Relaxed structures from a DFT study of an adlayer of OH on N-terminated ε-TaN(10-11)

They can include metastable forms and reference structures, such as a clean host or a free molecule. Learned potentials proposed many of the starting structures, and made any amorphous part.

A slab (HN48OTa48), relaxed in rev-vdW-DF2 with the first 56 atoms held:
98
Lattice="10.7408 0 0 0 10.4199 0 0 0 25" pbc="T T F"
N 3.712 1.023 6
N 9.083 3.628 6
N 3.712 6.233 6
N 9.083 8.838 6
Ta 5.541 0 6.553
Ta 0.17 2.605 6.553
Ta 5.541 5.21 6.553
Ta 0.17 7.815 6.553
Ta 2.224 0 6.961
N 7.594 0.559 6.961
Ta 7.594 2.605 6.961
N 2.224 3.164 6.961
Ta 2.224 5.21 6.961
N 7.594 5.769 6.961
Ta 7.594 7.815 6.961
N 2.224 8.374 6.961
Ta 9.648 0 7.369
Ta 4.277 2.605 7.369
Ta 9.648 5.21 7.369
Ta 4.277 7.815 7.369
N 0.735 1.023 7.922
N 6.106 3.628 7.922
N 0.735 6.233 7.922
N 6.106 8.838 7.922
N 5.292 1.023 8.447
N 10.662 3.628 8.447
N 5.292 6.233 8.447
N 10.662 8.838 8.447
Ta 7.12 0 9
Ta 1.75 2.605 9
Ta 7.12 5.21 9
Ta 1.75 7.815 9
Ta 3.803 0 9.408
N 9.174 0.559 9.408
Ta 9.174 2.605 9.408
N 3.803 3.164 9.408
Ta 3.803 5.21 9.408
N 9.174 5.769 9.408
Ta 9.174 7.815 9.408
N 3.803 8.374 9.408
Ta 0.486 0 9.816
Ta 5.857 2.605 9.816
Ta 0.486 5.21 9.816
Ta 5.857 7.815 9.816
N 2.315 1.023 10.369
N 7.685 3.628 10.369
N 2.315 6.233 10.369
N 7.685 8.838 10.369
N 6.872 1.023 10.894
N 1.501 3.628 10.894
N 6.872 6.233 10.894
N 1.501 8.838 10.894
Ta 8.7 0 11.447
Ta 3.33 2.605 11.447
Ta 8.7 5.21 11.447
Ta 3.33 7.815 11.447
N 0.008 0.557 11.843
Ta 5.383 5.203 11.842
Ta 0.021 7.796 11.849
Ta 0.012 2.6 11.851
N 5.388 3.163 11.861
N 0.011 5.757 11.857
N 5.38 8.364 11.855
Ta 5.398 10.406 11.86
Ta 7.45 2.606 12.272
Ta 2.064 5.205 12.265
Ta 7.436 7.81 12.266
Ta 2.068 10.417 12.265
N 3.905 1.021 12.798
N 9.259 3.635 12.805
N 3.898 6.234 12.793
N 9.276 8.832 12.79
N 3.038 3.603 13.334
N 8.413 6.211 13.328
N 3.044 8.816 13.341
N 8.431 0.988 13.385
Ta 4.979 2.643 13.933
Ta 10.342 5.207 13.935
Ta 4.977 7.835 13.935
Ta 10.38 10.41 13.907
N 6.959 3.249 14.248
N 1.639 0.585 14.326
Ta 1.474 2.597 14.258
Ta 6.852 5.233 14.253
N 1.628 5.787 14.317
Ta 1.497 7.797 14.266
N 7.009 8.392 14.326
Ta 6.85 10.401 14.28
Ta 3.739 0.032 14.593
Ta 3.723 5.24 14.593
Ta 9.107 7.835 14.589
Ta 9.055 2.591 14.722
N 5.371 0.997 15.166
N 0.003 3.569 15.155
N 5.357 6.197 15.16
N 0.009 8.791 15.15
O 8.244 1.876 16.332
H 7.336 2.026 16.65

A slab (HN48OTa48), relaxed in rev-vdW-DF2 with the first 56 atoms held:
98
Lattice="10.7408 0 0 0 10.4199 0 0 0 25" pbc="T T F"
N 3.712 1.023 6
N 9.083 3.628 6
N 3.712 6.233 6
N 9.083 8.838 6
Ta 5.541 0 6.553
Ta 0.17 2.605 6.553
Ta 5.541 5.21 6.553
Ta 0.17 7.815 6.553
Ta 2.224 0 6.961
N 7.594 0.559 6.961
Ta 7.594 2.605 6.961
N 2.224 3.164 6.961
Ta 2.224 5.21 6.961
N 7.594 5.769 6.961
Ta 7.594 7.815 6.961
N 2.224 8.374 6.961
Ta 9.648 0 7.369
Ta 4.277 2.605 7.369
Ta 9.648 5.21 7.369
Ta 4.277 7.815 7.369
N 0.735 1.023 7.922
N 6.106 3.628 7.922
N 0.735 6.233 7.922
N 6.106 8.838 7.922
N 5.292 1.023 8.447
N 10.662 3.628 8.447
N 5.292 6.233 8.447
N 10.662 8.838 8.447
Ta 7.12 0 9
Ta 1.75 2.605 9
Ta 7.12 5.21 9
Ta 1.75 7.815 9
Ta 3.803 0 9.408
N 9.174 0.559 9.408
Ta 9.174 2.605 9.408
N 3.803 3.164 9.408
Ta 3.803 5.21 9.408
N 9.174 5.769 9.408
Ta 9.174 7.815 9.408
N 3.803 8.374 9.408
Ta 0.486 0 9.816
Ta 5.857 2.605 9.816
Ta 0.486 5.21 9.816
Ta 5.857 7.815 9.816
N 2.315 1.023 10.369
N 7.685 3.628 10.369
N 2.315 6.233 10.369
N 7.685 8.838 10.369
N 6.872 1.023 10.894
N 1.501 3.628 10.894
N 6.872 6.233 10.894
N 1.501 8.838 10.894
Ta 8.7 0 11.447
Ta 3.33 2.605 11.447
Ta 8.7 5.21 11.447
Ta 3.33 7.815 11.447
N 5.384 3.161 11.839
Ta 0.01 7.812 11.842
Ta 5.395 10.396 11.849
N 0.012 0.56 11.859
Ta 0.026 2.599 11.863
Ta 5.38 5.205 11.856
N 0.014 5.771 11.859
N 5.38 8.358 11.86
Ta 2.066 0.004 12.274
Ta 7.442 2.603 12.264
Ta 2.069 5.211 12.27
Ta 7.432 7.807 12.266
N 3.91 1.012 12.786
N 9.276 3.63 12.796
N 3.885 6.238 12.807
N 9.267 8.843 12.795
N 8.415 0.999 13.34
N 3.072 3.581 13.332
N 8.406 6.207 13.338
N 3.04 8.819 13.333
Ta 10.355 0.039 13.94
Ta 5.017 2.602 13.896
Ta 10.344 5.254 13.939
Ta 4.965 7.809 13.941
N 1.651 0.619 14.341
N 7.02 3.201 14.321
Ta 6.835 5.209 14.262
N 1.591 5.862 14.261
Ta 1.474 7.844 14.254
N 6.992 8.385 14.323
Ta 6.868 10.399 14.263
Ta 1.516 2.631 14.357
Ta 3.746 0.02 14.59
Ta 9.11 2.643 14.593
Ta 9.093 7.856 14.593
Ta 3.696 5.147 14.657
N 5.383 0.983 15.148
N 10.697 3.637 15.188
N 5.339 6.157 15.167
N 10.727 8.815 15.162
O 2.596 3.922 15.948
H 1.83 4.34 16.394

A slab (HN48OTa48), relaxed in rev-vdW-DF2 with the first 56 atoms held:
98
Lattice="10.7408 0 0 0 10.4199 0 0 0 25" pbc="T T F"
N 3.712 1.023 6
N 9.083 3.628 6
N 3.712 6.233 6
N 9.083 8.838 6
Ta 5.541 0 6.553
Ta 0.17 2.605 6.553
Ta 5.541 5.21 6.553
Ta 0.17 7.815 6.553
Ta 2.224 0 6.961
N 7.594 0.559 6.961
Ta 7.594 2.605 6.961
N 2.224 3.164 6.961
Ta 2.224 5.21 6.961
N 7.594 5.769 6.961
Ta 7.594 7.815 6.961
N 2.224 8.374 6.961
Ta 9.648 0 7.369
Ta 4.277 2.605 7.369
Ta 9.648 5.21 7.369
Ta 4.277 7.815 7.369
N 0.735 1.023 7.922
N 6.106 3.628 7.922
N 0.735 6.233 7.922
N 6.106 8.838 7.922
N 5.292 1.023 8.447
N 10.662 3.628 8.447
N 5.292 6.233 8.447
N 10.662 8.838 8.447
Ta 7.12 0 9
Ta 1.75 2.605 9
Ta 7.12 5.21 9
Ta 1.75 7.815 9
Ta 3.803 0 9.408
N 9.174 0.559 9.408
Ta 9.174 2.605 9.408
N 3.803 3.164 9.408
Ta 3.803 5.21 9.408
N 9.174 5.769 9.408
Ta 9.174 7.815 9.408
N 3.803 8.374 9.408
Ta 0.486 0 9.816
Ta 5.857 2.605 9.816
Ta 0.486 5.21 9.816
Ta 5.857 7.815 9.816
N 2.315 1.023 10.369
N 7.685 3.628 10.369
N 2.315 6.233 10.369
N 7.685 8.838 10.369
N 6.872 1.023 10.894
N 1.501 3.628 10.894
N 6.872 6.233 10.894
N 1.501 8.838 10.894
Ta 8.7 0 11.447
Ta 3.33 2.605 11.447
Ta 8.7 5.21 11.447
Ta 3.33 7.815 11.447
Ta 0.02 2.586 11.849
N 0.007 5.767 11.843
Ta 5.383 10.413 11.842
N 0.011 0.547 11.857
N 5.38 3.154 11.855
Ta 5.398 5.196 11.86
Ta 0.012 7.81 11.851
N 5.388 8.373 11.861
Ta 7.436 2.6 12.266
Ta 2.068 5.207 12.266
Ta 7.45 7.816 12.272
Ta 2.064 10.415 12.264
N 3.898 1.024 12.793
N 9.275 3.622 12.79
N 3.905 6.231 12.798
N 9.26 8.845 12.804
N 8.413 1.001 13.328
N 3.043 3.606 13.341
N 3.039 8.813 13.333
N 8.431 6.199 13.388
Ta 4.977 2.624 13.935
Ta 10.379 5.2 13.908
Ta 4.98 7.852 13.933
Ta 10.343 10.417 13.934
N 6.959 8.459 14.249
Ta 6.852 0.023 14.253
N 1.629 0.578 14.317
Ta 1.497 2.588 14.266
N 7.008 3.18 14.325
Ta 6.849 5.188 14.276
N 1.639 5.795 14.326
Ta 1.475 7.807 14.257
Ta 3.723 0.03 14.593
Ta 9.107 2.625 14.589
Ta 3.738 5.241 14.593
Ta 9.056 7.804 14.725
N 5.357 0.986 15.161
N 0.008 3.582 15.15
N 5.372 6.205 15.164
N 0.005 8.78 15.154
O 8.261 7.117 16.351
H 7.353 7.251 16.675

A slab (HN48OTa48), relaxed in rev-vdW-DF2 with the first 56 atoms held:
98
Lattice="10.7408 0 0 0 10.4199 0 0 0 25" pbc="T T F"
N 3.712 1.023 6
N 9.083 3.628 6
N 3.712 6.233 6
N 9.083 8.838 6
Ta 5.541 0 6.553
Ta 0.17 2.605 6.553
Ta 5.541 5.21 6.553
Ta 0.17 7.815 6.553
Ta 2.224 0 6.961
N 7.594 0.559 6.961
Ta 7.594 2.605 6.961
N 2.224 3.164 6.961
Ta 2.224 5.21 6.961
N 7.594 5.769 6.961
Ta 7.594 7.815 6.961
N 2.224 8.374 6.961
Ta 9.648 0 7.369
Ta 4.277 2.605 7.369
Ta 9.648 5.21 7.369
Ta 4.277 7.815 7.369
N 0.735 1.023 7.922
N 6.106 3.628 7.922
N 0.735 6.233 7.922
N 6.106 8.838 7.922
N 5.292 1.023 8.447
N 10.662 3.628 8.447
N 5.292 6.233 8.447
N 10.662 8.838 8.447
Ta 7.12 0 9
Ta 1.75 2.605 9
Ta 7.12 5.21 9
Ta 1.75 7.815 9
Ta 3.803 0 9.408
N 9.174 0.559 9.408
Ta 9.174 2.605 9.408
N 3.803 3.164 9.408
Ta 3.803 5.21 9.408
N 9.174 5.769 9.408
Ta 9.174 7.815 9.408
N 3.803 8.374 9.408
Ta 0.486 0 9.816
Ta 5.857 2.605 9.816
Ta 0.486 5.21 9.816
Ta 5.857 7.815 9.816
N 2.315 1.023 10.369
N 7.685 3.628 10.369
N 2.315 6.233 10.369
N 7.685 8.838 10.369
N 6.872 1.023 10.894
N 1.501 3.628 10.894
N 6.872 6.233 10.894
N 1.501 8.838 10.894
Ta 8.7 0 11.447
Ta 3.33 2.605 11.447
Ta 8.7 5.21 11.447
Ta 3.33 7.815 11.447
Ta 0.023 2.583 11.849
N 0.013 5.767 11.838
Ta 5.383 10.414 11.843
N 0.01 0.544 11.86
N 5.382 3.164 11.859
Ta 5.398 5.203 11.864
Ta 0.01 7.81 11.854
N 5.386 8.373 11.859
Ta 7.434 2.607 12.272
Ta 2.071 5.207 12.262
Ta 7.443 7.816 12.268
Ta 2.063 10.412 12.267
N 3.899 1.026 12.794
N 9.278 3.618 12.785
N 3.905 6.232 12.795
N 9.258 8.846 12.805
N 8.407 1.002 13.336
N 3.041 3.601 13.337
N 8.44 6.189 13.339
N 3.037 8.811 13.34
Ta 10.336 0 13.937
Ta 4.981 2.64 13.938
Ta 10.382 5.206 13.895
Ta 4.979 7.849 13.942
Ta 6.847 0.016 14.255
N 1.624 0.573 14.322
Ta 1.496 2.587 14.267
N 7.012 3.223 14.338
N 1.646 5.804 14.318
Ta 1.464 7.811 14.259
N 6.967 8.446 14.263
Ta 6.882 5.236 14.366
Ta 3.724 0.039 14.592
Ta 9.109 2.632 14.588
Ta 3.733 5.242 14.594
Ta 9.063 7.762 14.666
N 5.362 0.994 15.159
N 0.01 3.592 15.152
N 5.319 6.228 15.176
N 10.71 8.765 15.162
O 8.033 6.571 16.01
H 8.546 6.023 16.628

A slab (H4N48O4Ta48), relaxed in rev-vdW-DF2 with the first 56 atoms held:
104
Lattice="10.7408 0 0 0 10.4199 0 0 0 25" pbc="T T F"
N 3.712 1.023 6
N 9.083 3.628 6
N 3.712 6.233 6
N 9.083 8.838 6
Ta 5.541 0 6.553
Ta 0.17 2.605 6.553
Ta 5.541 5.21 6.553
Ta 0.17 7.815 6.553
Ta 2.224 0 6.961
N 7.594 0.559 6.961
Ta 7.594 2.605 6.961
N 2.224 3.164 6.961
Ta 2.224 5.21 6.961
N 7.594 5.769 6.961
Ta 7.594 7.815 6.961
N 2.224 8.374 6.961
Ta 9.648 0 7.369
Ta 4.277 2.605 7.369
Ta 9.648 5.21 7.369
Ta 4.277 7.815 7.369
N 0.735 1.023 7.922
N 6.106 3.628 7.922
N 0.735 6.233 7.922
N 6.106 8.838 7.922
N 5.292 1.023 8.447
N 10.662 3.628 8.447
N 5.292 6.233 8.447
N 10.662 8.838 8.447
Ta 7.12 0 9
Ta 1.75 2.605 9
Ta 7.12 5.21 9
Ta 1.75 7.815 9
Ta 3.803 0 9.408
N 9.174 0.559 9.408
Ta 9.174 2.605 9.408
N 3.803 3.164 9.408
Ta 3.803 5.21 9.408
N 9.174 5.769 9.408
Ta 9.174 7.815 9.408
N 3.803 8.374 9.408
Ta 0.486 0 9.816
Ta 5.857 2.605 9.816
Ta 0.486 5.21 9.816
Ta 5.857 7.815 9.816
N 2.315 1.023 10.369
N 7.685 3.628 10.369
N 2.315 6.233 10.369
N 7.685 8.838 10.369
N 6.872 1.023 10.894
N 1.501 3.628 10.894
N 6.872 6.233 10.894
N 1.501 8.838 10.894
Ta 8.7 0 11.447
Ta 3.33 2.605 11.447
Ta 8.7 5.21 11.447
Ta 3.33 7.815 11.447
N 0.019 0.545 11.841
N 5.381 3.163 11.844
Ta 5.371 5.212 11.837
Ta 0.013 7.796 11.846
Ta 0.022 2.59 11.854
N 0.007 5.752 11.867
N 5.378 8.366 11.866
Ta 5.404 10.405 11.866
Ta 2.074 0 12.259
Ta 7.444 2.611 12.262
Ta 2.06 5.204 12.278
Ta 7.417 7.813 12.284
N 3.904 1.021 12.782
N 9.273 3.627 12.812
N 3.882 6.242 12.812
N 9.257 8.832 12.781
N 8.45 1.002 13.298
N 3.049 3.596 13.375
N 8.406 6.196 13.405
N 3.055 8.81 13.382
Ta 4.977 2.586 13.913
Ta 10.316 5.152 13.937
Ta 4.952 7.765 13.929
Ta 10.356 10.394 13.896
Ta 6.786 5.19 14.209
Ta 1.474 7.811 14.195
Ta 6.957 0.031 14.334
N 1.638 0.562 14.303
Ta 1.478 2.561 14.256
N 6.964 3.225 14.253
N 1.551 5.824 14.263
N 6.972 8.428 14.347
Ta 3.692 0.068 14.616
Ta 9.04 7.895 14.62
Ta 9.087 2.507 14.661
Ta 3.667 5.172 14.736
N 0.022 8.776 15.137
N 5.378 0.998 15.158
N 10.736 3.503 15.193
N 5.35 6.13 15.181
O 9.635 6.229 15.744
O 4.281 8.835 15.744
O 7.962 1.367 15.976
H 7.158 1.811 16.319
O 2.904 4.541 16.4
H 10.3 6.341 16.449
H 4.945 8.901 16.455
H 1.959 4.511 16.634

A slab (H4N48O4Ta48), relaxed in rev-vdW-DF2 with the first 56 atoms held:
104
Lattice="10.7408 0 0 0 10.4199 0 0 0 25" pbc="T T F"
N 3.712 1.023 6
N 9.083 3.628 6
N 3.712 6.233 6
N 9.083 8.838 6
Ta 5.541 0 6.553
Ta 0.17 2.605 6.553
Ta 5.541 5.21 6.553
Ta 0.17 7.815 6.553
Ta 2.224 0 6.961
N 7.594 0.559 6.961
Ta 7.594 2.605 6.961
N 2.224 3.164 6.961
Ta 2.224 5.21 6.961
N 7.594 5.769 6.961
Ta 7.594 7.815 6.961
N 2.224 8.374 6.961
Ta 9.648 0 7.369
Ta 4.277 2.605 7.369
Ta 9.648 5.21 7.369
Ta 4.277 7.815 7.369
N 0.735 1.023 7.922
N 6.106 3.628 7.922
N 0.735 6.233 7.922
N 6.106 8.838 7.922
N 5.292 1.023 8.447
N 10.662 3.628 8.447
N 5.292 6.233 8.447
N 10.662 8.838 8.447
Ta 7.12 0 9
Ta 1.75 2.605 9
Ta 7.12 5.21 9
Ta 1.75 7.815 9
Ta 3.803 0 9.408
N 9.174 0.559 9.408
Ta 9.174 2.605 9.408
N 3.803 3.164 9.408
Ta 3.803 5.21 9.408
N 9.174 5.769 9.408
Ta 9.174 7.815 9.408
N 3.803 8.374 9.408
Ta 0.486 0 9.816
Ta 5.857 2.605 9.816
Ta 0.486 5.21 9.816
Ta 5.857 7.815 9.816
N 2.315 1.023 10.369
N 7.685 3.628 10.369
N 2.315 6.233 10.369
N 7.685 8.838 10.369
N 6.872 1.023 10.894
N 1.501 3.628 10.894
N 6.872 6.233 10.894
N 1.501 8.838 10.894
Ta 8.7 0 11.447
Ta 3.33 2.605 11.447
Ta 8.7 5.21 11.447
Ta 3.33 7.815 11.447
N 5.393 3.16 11.844
N 0.018 5.767 11.839
Ta 10.739 7.817 11.843
Ta 5.381 10.405 11.847
N 0.006 0.547 11.87
Ta 0.036 2.586 11.864
Ta 5.392 5.203 11.861
N 5.372 8.361 11.866
Ta 7.445 2.614 12.268
Ta 2.078 5.215 12.26
Ta 7.418 7.809 12.274
Ta 2.045 10.416 12.286
N 3.886 1.023 12.782
N 9.28 3.621 12.777
N 3.906 6.236 12.812
N 9.244 8.845 12.816
N 3.082 3.604 13.296
N 8.432 6.192 13.315
N 8.421 0.999 13.388
N 3.03 8.8 13.411
Ta 4.991 2.596 13.898
Ta 10.358 5.191 13.9
Ta 4.937 7.759 13.948
Ta 10.316 10.366 13.935
Ta 6.837 0.004 14.196
Ta 1.404 7.798 14.22
N 1.594 0.606 14.35
Ta 1.592 2.634 14.333
N 7.02 3.21 14.318
Ta 6.896 5.214 14.342
N 1.605 5.837 14.25
N 6.917 8.439 14.273
Ta 3.667 0.09 14.62
Ta 9.072 2.677 14.616
Ta 3.722 5.121 14.659
Ta 9.043 7.721 14.662
N 5.39 0.974 15.138
N 0.011 3.604 15.155
N 5.321 6.142 15.222
N 10.68 8.713 15.198
O 9.645 1.016 15.749
O 4.235 8.847 15.751
O 2.588 3.956 15.963
O 7.955 6.532 15.972
H 1.789 4.404 16.314
H 7.149 6.929 16.365
H 10.313 1.085 16.456
H 4.887 8.937 16.469

A slab (H4N48O4Ta48), relaxed in rev-vdW-DF2 with the first 56 atoms held:
104
Lattice="10.7408 0 0 0 10.4199 0 0 0 25" pbc="T T F"
N 3.712 1.023 6
N 9.083 3.628 6
N 3.712 6.233 6
N 9.083 8.838 6
Ta 5.541 0 6.553
Ta 0.17 2.605 6.553
Ta 5.541 5.21 6.553
Ta 0.17 7.815 6.553
Ta 2.224 0 6.961
N 7.594 0.559 6.961
Ta 7.594 2.605 6.961
N 2.224 3.164 6.961
Ta 2.224 5.21 6.961
N 7.594 5.769 6.961
Ta 7.594 7.815 6.961
N 2.224 8.374 6.961
Ta 9.648 0 7.369
Ta 4.277 2.605 7.369
Ta 9.648 5.21 7.369
Ta 4.277 7.815 7.369
N 0.735 1.023 7.922
N 6.106 3.628 7.922
N 0.735 6.233 7.922
N 6.106 8.838 7.922
N 5.292 1.023 8.447
N 10.662 3.628 8.447
N 5.292 6.233 8.447
N 10.662 8.838 8.447
Ta 7.12 0 9
Ta 1.75 2.605 9
Ta 7.12 5.21 9
Ta 1.75 7.815 9
Ta 3.803 0 9.408
N 9.174 0.559 9.408
Ta 9.174 2.605 9.408
N 3.803 3.164 9.408
Ta 3.803 5.21 9.408
N 9.174 5.769 9.408
Ta 9.174 7.815 9.408
N 3.803 8.374 9.408
Ta 0.486 0 9.816
Ta 5.857 2.605 9.816
Ta 0.486 5.21 9.816
Ta 5.857 7.815 9.816
N 2.315 1.023 10.369
N 7.685 3.628 10.369
N 2.315 6.233 10.369
N 7.685 8.838 10.369
N 6.872 1.023 10.894
N 1.501 3.628 10.894
N 6.872 6.233 10.894
N 1.501 8.838 10.894
Ta 8.7 0 11.447
Ta 3.33 2.605 11.447
Ta 8.7 5.21 11.447
Ta 3.33 7.815 11.447
N 0.003 0.54 11.861
Ta 0.022 2.584 11.851
N 5.374 3.145 11.861
Ta 5.392 5.189 11.851
N 0.003 5.75 11.861
Ta 0.022 7.794 11.851
N 5.374 8.355 11.861
Ta 5.392 10.399 11.851
Ta 7.422 2.604 12.273
Ta 2.051 5.209 12.273
Ta 7.422 7.814 12.273
Ta 2.051 10.419 12.273
N 3.897 1.019 12.788
N 9.268 3.624 12.788
N 3.897 6.229 12.788
N 9.268 8.834 12.788
N 8.419 1 13.376
N 3.048 3.604 13.376
N 8.418 6.209 13.375
N 3.048 8.814 13.375
Ta 4.939 2.545 13.934
Ta 10.309 5.15 13.934
Ta 4.939 7.755 13.934
Ta 10.309 10.36 13.934
Ta 1.498 2.583 14.217
Ta 6.868 5.188 14.217
Ta 1.498 7.793 14.217
Ta 6.868 10.398 14.217
N 1.599 0.578 14.323
N 6.97 3.183 14.323
N 1.599 5.788 14.323
N 6.97 8.393 14.323
Ta 3.671 0.042 14.628
Ta 9.041 2.647 14.628
Ta 3.671 5.252 14.628
Ta 9.041 7.857 14.628
N 5.4 0.918 15.155
N 0.03 3.523 15.155
N 5.4 6.128 15.155
N 0.029 8.733 15.155
O 9.672 1.02 15.765
O 4.302 3.625 15.765
O 9.672 6.23 15.765
O 4.301 8.835 15.765
H 10.389 1.16 16.411
H 5.019 3.765 16.411
H 10.389 6.369 16.412
H 5.018 8.975 16.412

A slab (H4N48O4Ta48), relaxed in rev-vdW-DF2 with the first 56 atoms held:
104
Lattice="10.7408 0 0 0 10.4199 0 0 0 25" pbc="T T F"
N 3.712 1.023 6
N 9.083 3.628 6
N 3.712 6.233 6
N 9.083 8.838 6
Ta 5.541 0 6.553
Ta 0.17 2.605 6.553
Ta 5.541 5.21 6.553
Ta 0.17 7.815 6.553
Ta 2.224 0 6.961
N 7.594 0.559 6.961
Ta 7.594 2.605 6.961
N 2.224 3.164 6.961
Ta 2.224 5.21 6.961
N 7.594 5.769 6.961
Ta 7.594 7.815 6.961
N 2.224 8.374 6.961
Ta 9.648 0 7.369
Ta 4.277 2.605 7.369
Ta 9.648 5.21 7.369
Ta 4.277 7.815 7.369
N 0.735 1.023 7.922
N 6.106 3.628 7.922
N 0.735 6.233 7.922
N 6.106 8.838 7.922
N 5.292 1.023 8.447
N 10.662 3.628 8.447
N 5.292 6.233 8.447
N 10.662 8.838 8.447
Ta 7.12 0 9
Ta 1.75 2.605 9
Ta 7.12 5.21 9
Ta 1.75 7.815 9
Ta 3.803 0 9.408
N 9.174 0.559 9.408
Ta 9.174 2.605 9.408
N 3.803 3.164 9.408
Ta 3.803 5.21 9.408
N 9.174 5.769 9.408
Ta 9.174 7.815 9.408
N 3.803 8.374 9.408
Ta 0.486 0 9.816
Ta 5.857 2.605 9.816
Ta 0.486 5.21 9.816
Ta 5.857 7.815 9.816
N 2.315 1.023 10.369
N 7.685 3.628 10.369
N 2.315 6.233 10.369
N 7.685 8.838 10.369
N 6.872 1.023 10.894
N 1.501 3.628 10.894
N 6.872 6.233 10.894
N 1.501 8.838 10.894
Ta 8.7 0 11.447
Ta 3.33 2.605 11.447
Ta 8.7 5.21 11.447
Ta 3.33 7.815 11.447
N 0.018 5.755 11.842
Ta 5.378 10.412 11.841
N 0.003 0.533 11.866
Ta 0.023 2.576 11.854
N 5.377 3.156 11.863
Ta 5.405 5.194 11.863
Ta 0.012 7.801 11.852
N 5.373 8.366 11.861
Ta 7.422 2.614 12.282
Ta 2.076 5.21 12.259
Ta 7.423 7.819 12.273
Ta 2.048 10.408 12.271
N 3.886 1.027 12.788
N 9.269 3.62 12.78
N 3.912 6.233 12.787
N 9.255 8.836 12.814
N 8.449 6.212 13.3
N 8.416 1.002 13.392
N 3.053 3.603 13.372
N 3.029 8.798 13.395
Ta 4.94 2.558 13.931
Ta 10.361 5.18 13.904
Ta 4.935 7.774 13.937
Ta 10.311 10.351 13.934
Ta 6.832 0.004 14.198
Ta 1.504 2.582 14.216
Ta 1.441 7.771 14.241
N 1.58 0.566 14.323
N 6.981 3.218 14.346
Ta 6.958 5.233 14.326
N 1.641 5.777 14.3
N 6.933 8.451 14.268
Ta 3.652 0.053 14.622
Ta 9.053 2.69 14.622
Ta 3.695 5.247 14.621
Ta 9.07 7.717 14.662
N 0.045 3.561 15.136
N 5.379 0.93 15.161
N 5.374 6.166 15.175
N 10.713 8.707 15.191
O 9.65 1.019 15.742
O 4.306 3.626 15.764
O 4.244 8.845 15.768
O 7.954 6.563 15.979
H 7.133 6.987 16.306
H 10.335 1.108 16.431
H 5.011 3.743 16.427
H 4.922 8.989 16.453

A slab (H6N48O6Ta48), relaxed in rev-vdW-DF2 with the first 56 atoms held:
108
Lattice="10.7408 0 0 0 10.4199 0 0 0 25" pbc="T T F"
N 3.712 1.023 6
N 9.083 3.628 6
N 3.712 6.233 6
N 9.083 8.838 6
Ta 5.541 0 6.553
Ta 0.17 2.605 6.553
Ta 5.541 5.21 6.553
Ta 0.17 7.815 6.553
Ta 2.224 0 6.961
N 7.594 0.559 6.961
Ta 7.594 2.605 6.961
N 2.224 3.164 6.961
Ta 2.224 5.21 6.961
N 7.594 5.769 6.961
Ta 7.594 7.815 6.961
N 2.224 8.374 6.961
Ta 9.648 0 7.369
Ta 4.277 2.605 7.369
Ta 9.648 5.21 7.369
Ta 4.277 7.815 7.369
N 0.735 1.023 7.922
N 6.106 3.628 7.922
N 0.735 6.233 7.922
N 6.106 8.838 7.922
N 5.292 1.023 8.447
N 10.662 3.628 8.447
N 5.292 6.233 8.447
N 10.662 8.838 8.447
Ta 7.12 0 9
Ta 1.75 2.605 9
Ta 7.12 5.21 9
Ta 1.75 7.815 9
Ta 3.803 0 9.408
N 9.174 0.559 9.408
Ta 9.174 2.605 9.408
N 3.803 3.164 9.408
Ta 3.803 5.21 9.408
N 9.174 5.769 9.408
Ta 9.174 7.815 9.408
N 3.803 8.374 9.408
Ta 0.486 0 9.816
Ta 5.857 2.605 9.816
Ta 0.486 5.21 9.816
Ta 5.857 7.815 9.816
N 2.315 1.023 10.369
N 7.685 3.628 10.369
N 2.315 6.233 10.369
N 7.685 8.838 10.369
N 6.872 1.023 10.894
N 1.501 3.628 10.894
N 6.872 6.233 10.894
N 1.501 8.838 10.894
Ta 8.7 0 11.447
Ta 3.33 2.605 11.447
Ta 8.7 5.21 11.447
Ta 3.33 7.815 11.447
Ta 0.002 2.598 11.839
Ta 5.382 5.194 11.84
Ta 0.029 7.789 11.85
N 0.009 0.552 11.856
N 5.38 3.148 11.86
N 0.003 5.744 11.86
N 5.373 8.357 11.856
Ta 5.388 10.403 11.851
Ta 2.078 0.003 12.27
Ta 7.441 2.602 12.276
Ta 2.047 5.205 12.272
Ta 7.427 7.816 12.265
N 3.895 1.016 12.801
N 9.248 3.624 12.805
N 3.887 6.231 12.789
N 9.275 8.833 12.782
N 8.43 1.003 13.427
N 3.045 3.594 13.374
N 8.423 6.21 13.37
N 3.069 8.832 13.427
Ta 4.941 2.542 13.92
Ta 10.304 5.136 13.925
Ta 4.956 7.757 13.925
Ta 10.334 10.373 13.921
N 1.573 0.641 14.217
Ta 1.44 2.615 14.185
N 6.925 3.234 14.227
Ta 6.849 5.208 14.191
Ta 1.508 7.773 14.213
Ta 6.841 10.387 14.214
N 1.598 5.767 14.321
N 6.986 8.379 14.315
Ta 3.681 5.239 14.623
Ta 9.058 7.849 14.613
Ta 3.593 0.051 14.784
Ta 8.961 2.644 14.792
N 5.4 0.913 15.135
N 0.046 8.713 15.131
N 0.002 3.533 15.157
N 5.387 6.119 15.155
O 9.843 0.945 15.736
O 4.287 3.595 15.738
O 9.629 6.205 15.745
O 4.436 8.763 15.735
H 10.602 1.036 16.343
H 4.984 3.655 16.419
H 5.163 8.87 16.375
H 10.297 6.274 16.451
O 2.756 0.318 16.553
O 8.12 2.87 16.56
H 3.266 0.001 17.319
H 8.63 2.525 17.313
